Relaxed surfaces of Rh3AlBi2 (P-62m)

Miller indices refer to the conventional cell with roughly a = 5.6 Å, c = 4.5 Å. A slab's termination, or an adsorbate's site, needn't be the most stable one. Unless it was free, the lattice is the bulk crystal's, which may come from another functional.

A (0001) slab (8 Al, 16 Bi and 24 Rh atoms), relaxed in r2SCAN+rVV10:
48
Lattice="5.5545 0 0 0 9.6206 0 0 0 32.2671" pbc="T T F"
Bi 0.023 6.192 7.339
Bi 2.8 8.239 7.339
Al 5.541 0.193 9.358
Al 2.763 4.617 9.358
Rh 1.675 6.888 9.403
Rh 4.453 7.543 9.403
Rh 2.541 0.068 9.515
Rh 5.319 4.742 9.515
Rh 4.1 2.317 9.615
Rh 1.322 2.493 9.615
Bi 0.058 6.418 11.597
Bi 2.835 8.012 11.597
Bi 2.727 1.616 11.758
Bi 5.504 3.194 11.758
Rh 5.285 4.832 13.901
Al 2.776 4.853 13.898
Rh 1.497 7.014 13.872
Rh 4.275 7.417 13.872
Rh 2.508 9.599 13.901
Al 5.554 9.578 13.898
Rh 4.33 2.137 13.951
Rh 1.553 2.673 13.951
Bi 2.778 1.603 16.146
Bi 0.001 3.208 16.146
Bi 0.001 6.413 16.121
Bi 2.778 8.018 16.121
Rh 1.553 6.947 18.316
Rh 4.33 7.484 18.316
Rh 2.508 0.022 18.366
Al 5.554 0.043 18.369
Rh 4.275 2.204 18.395
Rh 1.497 2.606 18.395
Al 2.776 4.768 18.369
Rh 5.285 4.789 18.366
Bi 5.504 6.427 20.509
Bi 2.727 8.004 20.509
Bi 2.835 1.608 20.67
Bi 0.058 3.202 20.67
Rh 1.322 7.127 22.652
Rh 4.1 7.303 22.652
Rh 5.319 4.879 22.753
Rh 2.541 9.552 22.753
Rh 4.453 2.078 22.864
Rh 1.675 2.733 22.864
Al 2.763 5.003 22.909
Al 5.541 9.428 22.909
Bi 2.8 1.382 24.929
Bi 0.023 3.429 24.929

A (0001) slab (4 Al, 8 Bi and 12 Rh atoms), relaxed in r2SCAN+rVV10 with the first 12 atoms held:
24
Lattice="5.5545 0 0 -2.7772 4.8103 0 0 0 30.0412" pbc="T T F"
Al 0 0 11.682
Rh 2.508 0 11.682
Rh -1.254 2.172 11.682
Rh 1.523 2.638 11.682
Bi 2.777 1.603 13.908
Bi 0 3.207 13.908
Al 0 0 16.134
Rh 2.508 0 16.134
Rh -1.254 2.172 16.134
Rh 1.523 2.638 16.134
Bi 2.777 1.603 18.359
Bi 0 3.207 18.359
Al 0 0 7.187
Rh 2.576 0 7.353
Rh -1.288 2.231 7.353
Rh 1.489 2.579 7.353
Bi 2.777 1.603 9.459
Bi 0 3.207 9.459
Al 0 0 20.612
Rh 2.512 0 20.557
Rh -1.256 2.176 20.557
Rh 1.521 2.635 20.557
Bi 2.777 1.603 22.795
Bi 0 3.207 22.795

A (10-10) slab (6 Al, 12 Bi and 18 Rh atoms), relaxed in r2SCAN+rVV10 with the first 16 atoms held:
36
Lattice="7.1183 0 0 1.5501 6.9475 0 0 0 28.8909" pbc="T T F"
Bi 5.726 1.737 12.04
Bi 2.942 5.211 12.04
Rh 3.146 2.521 12.609
Rh 7.48 5.995 12.609
Rh 0.978 0.784 13.075
Rh 5.313 4.258 13.075
Bi 3.559 0 13.644
Bi 0.775 3.474 13.644
Al 0 0 15.247
Rh 2.377 1.905 15.247
Al 4.334 3.474 15.247
Rh 6.712 5.379 15.247
Bi 3.559 0 16.851
Bi 0.775 3.474 16.851
Rh 0.978 0.784 17.419
Rh 5.313 4.258 17.419
Bi 7.346 4.452 7.293
Bi 4.343 2.189 8.092
Bi 3.037 6.857 8.137
Rh 5.041 5.021 8.552
Rh 7.268 6.806 8.604
Rh 6.822 2.714 9.33
Rh 1.963 4.554 9.375
Al 6.752 5.017 10.419
Rh 0.293 0.257 10.518
Al 1.934 2.205 10.482
Rh 4.335 3.455 10.459
Rh 3.302 2.485 17.802
Rh 7.478 6.156 17.798
Bi 2.851 5.137 18.489
Bi 5.769 1.771 18.996
Al 2.272 1.465 19.675
Al 6.269 5.38 19.68
Rh 0.43 0.041 20.102
Rh 4.478 3.892 20.1
Bi 4.276 6.282 21.556

A (11-21) slab (10 Al, 20 Bi and 30 Rh atoms), relaxed in r2SCAN+rVV10 with the first 22 atoms held:
60
Lattice="7.1183 0 0 -1.2341 14.183 0 0 0 26.2415" pbc="T T F"
Bi 1.392 3.074 11.943
Bi 3.559 5.438 11.943
Bi 0.775 10.166 11.943
Bi 2.942 12.53 11.943
Rh 2.574 0.587 12.057
Rh 6.14 4.476 12.057
Rh 1.957 7.678 12.057
Rh 5.523 11.568 12.057
Rh 3.973 2.884 12.892
Rh 3.356 9.975 12.892
Al 0 6.526 13.121
Al -0.617 13.617 13.121
Bi 4.176 0.522 14.299
Bi 6.343 2.886 14.299
Bi 3.559 7.613 14.299
Bi 5.726 9.977 14.299
Rh 1.806 1.924 14.413
Rh 4.741 5.126 14.413
Rh 1.189 9.016 14.413
Rh 4.124 12.217 14.413
Rh 6.757 0.331 15.248
Rh 6.14 7.423 15.248
Bi 6.279 2.726 6.899
Bi 5.662 9.817 6.899
Rh 1.712 2.595 7.66
Rh 1.095 9.686 7.66
Rh 4.165 2.766 8.524
Rh 3.548 9.857 8.524
Rh 6.198 0.844 8.77
Rh 5.581 7.935 8.77
Al 2.32 4.484 8.958
Al 1.703 11.576 8.958
Bi 5.469 5.264 9.074
Bi 4.852 12.356 9.074
Bi 1.603 0.746 9.441
Bi 0.986 7.838 9.441
Rh -0.088 3.259 9.67
Rh 3.425 6.919 9.733
Rh -0.705 10.351 9.67
Rh 2.808 14.01 9.733
Al 4.941 2.132 10.737
Al 4.324 9.224 10.737
Rh 1.121 5.49 10.789
Rh 0.504 12.581 10.789
Al 2.668 4.075 15.205
Al 2.051 11.166 15.205
Rh 0.674 5.468 15.871
Rh 0.057 12.559 15.871
Rh 3.658 6.405 16.65
Rh 3.041 13.497 16.65
Rh 0.326 2.692 16.696
Rh -0.291 9.783 16.696
Bi 2.038 0.743 17.014
Bi 1.421 7.835 17.014
Al 5.636 1.205 17.294
Bi 5.622 4.695 17.3
Al 5.018 8.296 17.294
Bi 5.005 11.786 17.3
Bi 1.888 4.59 18.105
Bi 1.271 11.681 18.105

A (21-31) slab (14 Al, 28 Bi and 42 Rh atoms), relaxed in r2SCAN+rVV10 with the first 30 atoms held:
84
Lattice="10.4941 0 0 -4.6141 13.4682 0 0 0 26.2422" pbc="T T F"
Bi 7.136 4.902 11.402
Bi 4.828 11.636 11.402
Al 2.307 0.138 11.683
Al 0 6.872 11.683
Rh 5.104 6.712 11.846
Rh 2.797 13.446 11.846
Bi 5.666 2.108 11.963
Bi 3.359 8.842 11.963
Rh 8.36 2.594 12.279
Rh 6.053 9.328 12.279
Rh 3.113 2.927 12.606
Rh 0.806 9.661 12.606
Bi 0.419 3.253 13.085
Bi -1.889 9.987 13.085
Al 3.777 5.223 13.366
Al 1.47 11.957 13.366
Rh -1.613 5.063 13.529
Rh -3.92 11.797 13.529
Bi 9.443 0.459 13.647
Bi 7.136 7.193 13.647
Rh 1.643 0.945 13.963
Rh -0.664 7.679 13.963
Rh 6.89 1.278 14.289
Rh 4.583 8.012 14.289
Bi 4.196 1.604 14.769
Bi 1.889 8.338 14.769
Al 7.554 3.574 15.049
Al 5.247 10.308 15.049
Rh 2.164 3.414 15.212
Rh -0.143 10.148 15.212
Bi 2.127 1.465 7.703
Rh 2.339 8.3 7.707
Rh 4.757 1.497 7.77
Bi -0.297 8.061 7.859
Bi 6.424 11.575 8.211
Bi -1.681 5.01 8.378
Al 5.267 3.592 8.643
Al 2.984 10.364 8.585
Rh 0.032 2.942 8.747
Rh -2.355 9.581 8.757
Rh 6.288 5.937 9.194
Rh 0.765 6.006 9.215
Rh 4.027 12.635 9.196
Bi 3.611 6.636 9.294
Rh -1.283 12.734 9.312
Bi 1.411 13.315 9.346
Rh 0.777 0.344 9.677
Al 6.695 8.325 10.145
Al 9.183 1.576 10.22
Rh 3.551 1.758 10.167
Rh 1.411 8.408 10.211
Bi -0.365 10.452 10.216
Bi 1.947 3.872 10.255
Rh 4.562 4.32 10.82
Rh 2.227 11.045 10.788
Rh -0.722 4.549 10.936
Rh -3.024 11.306 10.886
Bi 0.292 5.496 15.394
Bi -1.963 12.234 15.351
Rh 3 5.986 15.623
Rh 0.753 12.738 15.635
Rh 8.319 6.318 15.914
Rh 6.016 12.886 15.959
Al 0.839 1.851 16.471
Bi 5.511 6.754 16.543
Al -1.67 8.754 16.451
Bi 7.876 0.071 16.569
Rh 5.847 1.841 16.889
Rh 3.5 8.512 16.915
Rh 6.915 10.379 17.009
Rh 4.262 11.168 17.144
Rh 6.737 4.484 17.194
Bi 1.593 10.504 17.44
Bi 3.911 3.784 17.464
Rh -0.952 11.463 17.625
Rh 1.258 4.727 17.656
Al 4.619 0.12 17.956
Al 2.286 6.793 17.983
Rh 9.889 0.951 18.094
Rh 7.402 7.762 18.076
Bi -1.334 5.667 18.438
Bi -3.304 12.554 18.594
Bi 7.934 2.65 18.67
Bi 5.315 9.331 18.879
